Relaxed structures from a DFT study of an O vacancy near the interface of amorphous Al2O3 on amorphous InGaZn4O7

They can include metastable forms and reference structures, such as a clean host or a free molecule. Learned potentials proposed many of the starting structures, and made any amorphous part.

A reaction's end (Al52Ga11HIn11O154Zn44, charge +1), relaxed in HSE06:
273
Lattice="11 0 0 0 11 0 0 0 25.5228" pbc="T T T"
Al 3.622 1.354 0.034
O 5.508 3.853 0.139
Zn 3.563 4.378 0.054
Zn 0.567 1.365 0.214
O 8.593 7.781 0.169
Al 10.66 4.602 0.3
Zn 2.229 6.947 0.315
Zn 5.091 8.636 0.355
Ga 6.651 0.516 0.462
O 7.051 9.754 0.523
Zn 10.521 7.893 0.576
In 7.578 5.83 0.658
O 3.204 8.816 0.768
Zn 8.625 2.283 1.399
O 2.995 5.621 1.409
O 6.011 7.21 1.383
O 3.967 1.863 1.688
O 10.435 1.552 1.827
O 7.781 3.974 2.032
O 6.882 1.356 2.076
O 10.863 4.483 2.082
O 0.867 7.586 2.119
In 7.753 8.462 2.092
In 5.733 3.192 2.257
Zn 4.466 6.529 2.368
O 8.624 6.574 2.519
Zn 1.365 5.686 2.568
Zn 2.376 8.896 2.624
Zn 10.75 10.892 2.809
O 9.553 9.351 2.932
Ga 3.063 0.961 3.048
O 1.7 10.683 3.006
Zn 0.338 2.802 3.146
O 4.881 4.878 3.288
In 8.942 4.826 3.621
Zn 10.514 7.718 3.593
O 3.806 7.911 3.618
O 6.963 9.585 3.612
O 4.416 0.021 3.84
Zn 6.32 0.648 3.841
O 2.187 2.457 3.781
O 5.572 2.546 4.348
O 1.969 5.463 4.437
Zn 5.298 8.945 4.438
In 3.449 3.862 4.627
Ga 8.644 10.006 4.577
O 10.218 3.405 4.671
O 10.279 0.153 4.784
Zn 5.766 5.715 4.822
O 0.936 8.377 4.891
O 9.97 6.297 5.003
Zn 2.621 7.313 5.084
O 7.677 0.416 5.346
O 7.59 5.019 5.271
Zn 0.983 10.311 5.293
O 6.352 7.367 5.551
Zn 4.271 0.472 5.725
In 0.396 4.831 5.73
O 8.94 8.613 5.741
Zn 9.423 1.535 5.937
Ga 8.127 6.859 5.894
O 4.652 4.639 6.076
O 2.423 0.233 6.217
In 6.458 3.221 6.179
O 5.099 9.742 6.198
In 10.734 7.926 6.62
O 1.815 3.593 6.677
O 3.254 7.736 6.854
Zn 6.641 10.809 6.911
O 5.383 1.461 7.019
Zn 1.533 1.673 7.041
O 8.196 2.454 7.144
Zn 5.332 8.128 7.226
O 0.574 6.157 7.419
O 0.733 9.497 7.457
Zn 2.788 9.595 7.459
O 10.712 1.476 7.599
O 8.761 6.927 7.715
Zn 4.697 5.12 7.966
O 6.267 4.046 8.189
Zn 2.341 6.791 8.243
Ga 1.981 3.845 8.531
O 5.617 6.761 8.537
O 6.783 9.665 8.458
Zn 4.25 1.19 8.579
Zn 9.71 2.86 8.55
Zn 0.048 10.841 8.657
Zn 7.005 2.368 8.802
Zn 7.319 5.632 8.837
O 2.575 2.133 8.906
O 3.85 10.31 8.935
Zn 10.264 5.72 8.96
O 3.132 5.128 9.119
In 8.339 8.522 9.137
O 8.799 4.474 9.347
O 0.409 4.017 9.43
O 9.521 10.128 9.713
O 5.696 1.412 9.94
O 2.372 7.753 9.859
O 8.572 2.046 10.087
Zn 5.72 10.249 10.1
O 10.476 7.128 10.268
O 1.189 10.971 10.261
O 7.555 7.098 10.412
Zn 5.543 7.284 10.4
In 2.868 9.621 10.703
Ga 8.576 0.375 10.835
In 2.161 1.698 10.983
Ga 8.435 3.686 11.11
Ga 1.111 7.269 11.068
Zn 3.49 5.107 11.227
O 4.78 8.848 11.254
Ga 5.416 2.475 11.4
O 6.62 3.894 11.383
Zn 0.416 4.411 11.39
Zn 10.806 9.982 11.404
O 7.187 10.394 11.393
O 3.718 3.186 11.522
Zn 9.007 6.958 11.717
O 3.487 0.323 11.842
O 9.606 4.948 11.85
O 4.96 6.146 11.948
O 1.726 5.775 12.059
O 1.208 8.815 12.055
O 9.801 0.423 12.188
O 0.748 2.669 12.161
O 9.409 8.633 12.671
Zn 6.478 5.306 12.795
O 8.486 2.646 12.896
Zn 4.744 7.849 12.986
Zn 7.765 9.581 13.042
O 5.641 1.648 13.148
Ga 10.212 1.979 13.119
Al 4.129 0.539 13.44
O 7.996 6.218 13.664
Zn 0.035 8.572 13.697
Zn 9.674 5.289 13.8
O 3.022 7.537 13.893
Al 2.026 6.076 14.023
Ga 7.132 2.441 14.108
Zn 4.329 3.259 14.08
Zn 1.591 2.711 14.154
O 6.322 8.278 14.174
O 3.21 1.667 14.325
O 2.762 4.449 14.252
O 0.25 6.664 14.251
O 0.229 1.266 14.415
O 10.56 3.753 14.403
O 6.207 4.079 14.377
O 4.236 9.985 14.35
O 7.203 10.6 14.631
O 1.248 9.628 14.859
Al 7.582 7.302 15.014
Al 2.867 8.924 14.951
Al 5.785 9.729 15.285
Al 0.385 0.019 15.549
O 7.789 1.888 15.764
O 9.057 7.842 15.837
O 9.724 10.447 15.933
Al 8.126 0.183 15.971
O 4.412 5.713 16.048
O 1.863 6.021 16.012
Al 10.76 3.789 16.119
Al 5.913 4.745 16.102
Al 0.219 6.697 16.067
O 4.588 3.251 16.181
Al 2.988 4.452 16.156
O 1.502 3.283 16.27
O 6.975 6.343 16.38
O 5.315 0.138 16.569
O 10.095 5.437 16.608
O 3.201 8.418 16.601
O 6.352 8.879 16.751
Al 9.764 8.986 16.918
O 0.893 0.547 17.066
Al 4.81 1.758 17.094
O 7.374 4.13 17.057
O 0.342 8.182 17.072
O 9.85 2.872 17.239
Al 3.524 6.513 17.412
Al 1.607 2.009 17.518
Al 7.957 2.506 17.53
Al 8.486 5.439 17.498
O 7.732 0.024 17.715
Al 1.929 8.648 17.821
O 3.263 1.52 17.943
O 3.091 4.745 17.946
Al 6.448 7.493 17.897
Al 6.074 10.256 17.997
O 6.131 2.291 18.209
O 5.032 6.59 18.478
O 2.421 7.203 18.637
O 9.457 9.397 18.613
O 7.825 6.636 18.744
O 2.159 10.023 18.848
O 1.08 2.949 18.915
O 8.791 1.898 19.081
Al 10.189 3.073 19.08
O 9.154 4.583 19.087
O 6.024 8.844 19.135
Al 8.919 0.13 19.222
O 5.031 0.108 19.337
Al 3.274 0.325 19.256
Al 2.466 4.183 19.466
Al 5.635 3.04 19.695
Al 9.969 8.403 19.951
O 3.865 3.09 20.107
O 6.357 4.638 20.05
O 1.107 5.295 20.07
Al 8.009 5.417 20.106
Al 5.131 5.931 20.106
O 0.684 8.383 20.168
O 10.614 0.208 20.276
Al 2.02 6.95 20.34
H 9.653 6.89 20.417
Al 1.119 10.119 20.426
O 7.706 10.884 20.515
Al 5.034 8.639 20.59
O 3.528 5.571 20.654
O 2.383 0.388 20.8
Al 6.056 0.349 20.86
O 10.52 3.019 20.927
O 3.302 8.325 20.984
O 5.833 2.066 21.148
O 5.829 7.137 21.216
Al 0.545 4.355 21.421
O 9.183 9.022 21.379
Al 10.731 1.418 21.658
O 5.28 9.982 21.671
O 8.441 5.664 21.84
Al 4.191 2.633 21.853
O 2.152 3.759 22.06
O 1.821 6.638 22.141
Al 8.395 10.487 22.145
Al 8.998 7.396 22.151
O 0.857 10.067 22.381
O 9.216 1.117 22.486
Al 3.246 5.334 22.528
Al 2.311 0.309 22.592
O 3.917 1.143 22.77
O 4.678 4.078 22.814
Al 2.957 8.067 22.753
O 1.042 1.611 22.93
O 10.723 4.87 22.917
O 6.839 0.317 22.977
Al 5.944 7.207 23.113
O 7.619 7.853 23.082
O 4.181 6.822 23.194
O 10.432 7.547 23.182
O 7.555 3.421 23.294
Al 8.901 4.674 23.283
Al 5.053 10.562 23.384
Al 7.891 1.684 23.49
Al 10.695 9.299 23.534
O 3.223 9.845 23.478
Al 0.775 6.372 23.629
Al 1.629 3.257 23.778
O 9.01 9.892 23.769
Al 6.02 4.19 23.985
O 2.237 5.096 24.093
O 5.736 8.872 24.073
O 6.552 5.835 24.171
O 1.88 7.902 24.2
Al 7.728 8.891 24.541
O 2.995 2.739 24.767
Al 2.132 9.578 25.04
O 5.041 0.409 25.066
O 0.358 3.173 25.069
O 9.053 4.78 25.064
O 7.998 1.519 25.217
O 0.305 9.54 25.201
O 0.306 6.179 25.392
O 2.175 0.332 25.486

A reaction's end (Al52Ga11HIn11O154Zn44, charge +1), relaxed in HSE06:
273
Lattice="11 0 0 0 11 0 0 0 25.5228" pbc="T T T"
O 2.188 0.323 0.021
Zn 3.606 4.401 0.035
Al 3.63 1.347 0.06
Zn 0.569 1.351 0.192
O 5.566 3.93 0.153
O 8.569 7.766 0.164
Al 10.703 4.598 0.313
Zn 2.248 6.975 0.347
Zn 10.527 7.911 0.418
Zn 5.096 8.644 0.37
Ga 6.657 0.513 0.474
In 7.589 5.825 0.647
O 7.012 9.743 0.564
O 3.205 8.838 0.764
Zn 8.633 2.304 1.398
O 3.014 5.619 1.416
O 6.031 7.202 1.401
O 3.985 1.879 1.704
O 10.441 1.563 1.826
O 7.792 3.995 2.049
O 6.891 1.37 2.085
O 10.878 4.493 2.099
O 0.877 7.607 2.071
In 7.757 8.459 2.104
In 5.746 3.206 2.263
Zn 4.48 6.529 2.369
Zn 1.376 5.708 2.559
O 8.692 6.605 2.551
Zn 2.369 8.903 2.613
Zn 10.727 10.911 2.809
O 9.543 9.369 2.954
O 1.695 10.694 3.05
Ga 3.071 0.969 3.051
Zn 0.347 2.816 3.147
O 4.896 4.884 3.305
Zn 10.495 7.692 3.51
In 8.951 4.837 3.633
O 3.809 7.914 3.615
O 6.966 9.569 3.645
O 4.43 0.014 3.825
Zn 6.344 0.636 3.83
O 2.193 2.461 3.79
O 5.567 2.534 4.362
O 1.959 5.471 4.44
Zn 5.279 8.963 4.442
In 3.448 3.882 4.616
Ga 8.657 9.994 4.605
O 10.226 3.419 4.681
O 10.286 0.156 4.797
Zn 5.771 5.733 4.84
O 0.953 8.384 4.826
O 9.971 6.324 5.038
Zn 2.631 7.307 5.078
Zn 1.048 10.337 5.192
O 7.593 5.023 5.28
O 7.677 0.407 5.359
O 6.367 7.378 5.579
Zn 4.306 0.535 5.692
In 0.388 4.855 5.749
O 8.939 8.631 5.82
Zn 9.426 1.544 5.93
Ga 8.141 6.859 5.932
O 4.648 4.644 6.076
O 2.449 0.28 6.175
In 6.463 3.229 6.176
O 5.025 9.74 6.215
In 10.786 7.957 6.557
O 1.807 3.623 6.686
O 3.259 7.696 6.862
Zn 6.628 10.776 6.898
O 5.41 1.453 7.032
Zn 1.537 1.698 7.006
O 8.204 2.467 7.142
Zn 5.37 8.115 7.237
Zn 2.884 9.611 7.345
O 0.816 9.488 7.421
O 0.535 6.192 7.458
O 10.724 1.492 7.587
O 8.701 6.869 7.767
Zn 4.669 5.117 7.964
O 6.235 4.024 8.19
Zn 2.306 6.833 8.273
O 6.789 9.594 8.416
Zn 9.709 2.874 8.538
Ga 1.967 3.865 8.536
Zn 4.244 1.202 8.566
O 5.597 6.739 8.558
Zn 0.066 10.825 8.559
Zn 6.995 2.354 8.791
Zn 7.294 5.604 8.832
O 2.581 2.156 8.901
O 3.873 10.302 8.902
Zn 10.206 5.75 8.998
O 3.107 5.157 9.133
In 8.344 8.478 9.176
O 0.39 4.038 9.425
O 8.771 4.449 9.369
O 9.564 10.105 9.666
O 5.697 1.369 9.935
O 2.213 7.772 9.91
Zn 5.696 10.199 10.026
O 8.587 2.004 10.073
O 1.235 10.986 10.178
O 10.31 7.132 10.4
Zn 5.53 7.242 10.423
O 7.515 7.092 10.467
In 2.874 9.602 10.632
Ga 8.573 0.322 10.758
In 2.176 1.707 10.977
Ga 8.421 3.63 11.115
Ga 0.982 7.26 11.139
Zn 3.445 5.101 11.224
O 4.744 8.819 11.227
Zn 10.922 10.129 11.309
O 7.214 10.276 11.27
Ga 5.4 2.425 11.399
O 6.603 3.833 11.352
Zn 0.407 4.34 11.392
O 3.707 3.169 11.507
O 3.434 0.267 11.826
O 9.61 4.846 11.863
Zn 8.859 6.892 11.852
O 4.918 6.117 11.966
O 0.665 2.562 12.132
O 1.671 5.755 12.057
O 0.969 8.797 12.132
O 9.694 0.253 12.223
Zn 6.398 5.194 12.78
O 8.439 2.532 12.897
Zn 4.726 7.839 12.99
Zn 7.65 9.734 13.029
O 5.6 1.566 13.125
Ga 10.15 1.859 13.118
Al 4.065 0.516 13.424
O 8.973 8.35 13.395
O 7.96 6.038 13.595
Zn 9.693 5.175 13.792
Zn 10.876 8.572 13.762
O 2.981 7.544 13.858
Al 2.004 6.066 14.023
Ga 7.097 2.319 14.14
Zn 4.272 3.227 14.082
O 6.297 8.39 14.098
O 3.123 1.665 14.245
Zn 1.492 2.673 14.185
O 2.706 4.426 14.237
O 6.162 3.975 14.344
O 0.216 6.629 14.26
O 0.154 1.151 14.414
O 10.544 3.648 14.448
O 4.183 10.004 14.382
O 7.162 10.742 14.649
Al 7.739 7.447 14.687
O 1.192 9.577 14.894
Al 2.826 8.907 14.952
Al 5.761 9.793 15.278
Al 0.318 10.949 15.6
O 7.852 1.919 15.816
Al 5.922 4.803 16.003
O 4.377 5.692 15.998
O 1.878 6.024 16.007
O 9.656 10.31 15.977
Al 8.111 0.192 16.051
Al 2.984 4.425 16.146
O 6.87 6.449 16.051
Al 0.245 6.68 16.078
O 9.007 7.599 16.085
O 4.549 3.239 16.157
Al 10.755 3.762 16.167
O 1.495 3.259 16.284
O 5.33 0.202 16.592
O 10.135 5.404 16.59
O 3.189 8.399 16.594
O 6.382 8.967 16.721
O 7.485 4.306 16.946
Al 8.387 5.882 16.947
O 0.832 0.565 17.083
Al 4.836 1.817 17.145
O 0.336 8.157 17.096
Al 9.72 8.902 17.053
O 9.883 2.887 17.348
Al 3.512 6.495 17.382
Al 1.619 1.994 17.542
Al 8.002 2.67 17.521
O 7.744 0.032 17.788
Al 6.398 7.554 17.807
Al 1.927 8.631 17.834
O 3.275 1.514 17.948
O 3.081 4.742 17.929
Al 6.08 10.303 18.014
O 6.195 2.435 18.168
O 5.058 6.563 18.399
O 7.852 6.671 18.48
O 2.439 7.188 18.637
O 9.457 9.4 18.718
O 2.178 10.02 18.834
O 1.138 2.938 18.953
O 5.948 8.851 19.084
O 8.732 1.983 19.15
Al 10.264 2.967 19.178
Al 8.928 0.167 19.277
Al 3.304 0.321 19.257
O 5.079 0.179 19.352
O 9.547 4.727 19.367
H 10.367 5.264 19.388
Al 2.55 4.198 19.488
Al 5.808 3.136 19.717
O 6.54 4.75 19.998
O 4.003 3.148 20.083
O 1.117 5.29 20.081
Al 8.211 5.772 20.073
Al 5.206 5.939 20.052
Al 9.891 8.31 20.055
O 10.637 0.291 20.223
O 0.665 8.36 20.152
Al 2.024 6.98 20.341
Al 1.09 10.126 20.39
O 3.581 5.586 20.617
Al 5.03 8.655 20.583
O 7.736 10.823 20.571
O 2.387 0.411 20.766
Al 6.099 0.378 20.905
O 10.613 2.949 20.995
O 3.302 8.346 20.98
O 5.947 2.116 21.145
O 5.855 7.165 21.169
Al 0.613 4.309 21.449
O 9.501 9.18 21.611
Al 10.793 1.352 21.724
O 5.296 9.989 21.667
Al 4.28 2.66 21.826
O 8.494 5.636 21.915
O 2.241 3.749 22.036
O 1.859 6.631 22.134
Al 9.018 7.37 22.142
Al 8.398 10.486 22.224
O 0.874 10.146 22.326
Al 2.361 0.325 22.55
O 9.252 1.108 22.533
Al 3.307 5.342 22.505
O 3.982 1.149 22.704
Al 2.989 8.068 22.749
O 4.746 4.102 22.801
O 6.832 0.354 22.974
O 1.113 1.618 22.978
O 10.813 4.819 22.951
O 7.626 7.961 22.997
Al 5.983 7.234 23.071
O 4.229 6.836 23.154
O 10.44 7.504 23.236
O 7.596 3.425 23.337
Al 8.976 4.647 23.296
Al 10.611 9.318 23.369
Al 5.064 10.58 23.381
Al 7.912 1.694 23.512
O 3.23 9.87 23.467
Al 0.824 6.365 23.632
Al 1.694 3.263 23.787
O 8.961 9.944 23.883
Al 6.076 4.234 23.98
O 2.305 5.088 24.078
O 5.747 8.881 24.084
O 6.593 5.889 24.157
O 1.941 7.881 24.201
Al 7.7 8.894 24.552
O 3.074 2.736 24.755
Al 2.121 9.585 25.006
O 5.048 0.419 25.069
O 0.434 3.178 25.102
O 9.095 4.767 25.087
O 0.303 9.548 25.065
O 8.001 1.517 25.239
O 0.359 6.165 25.396
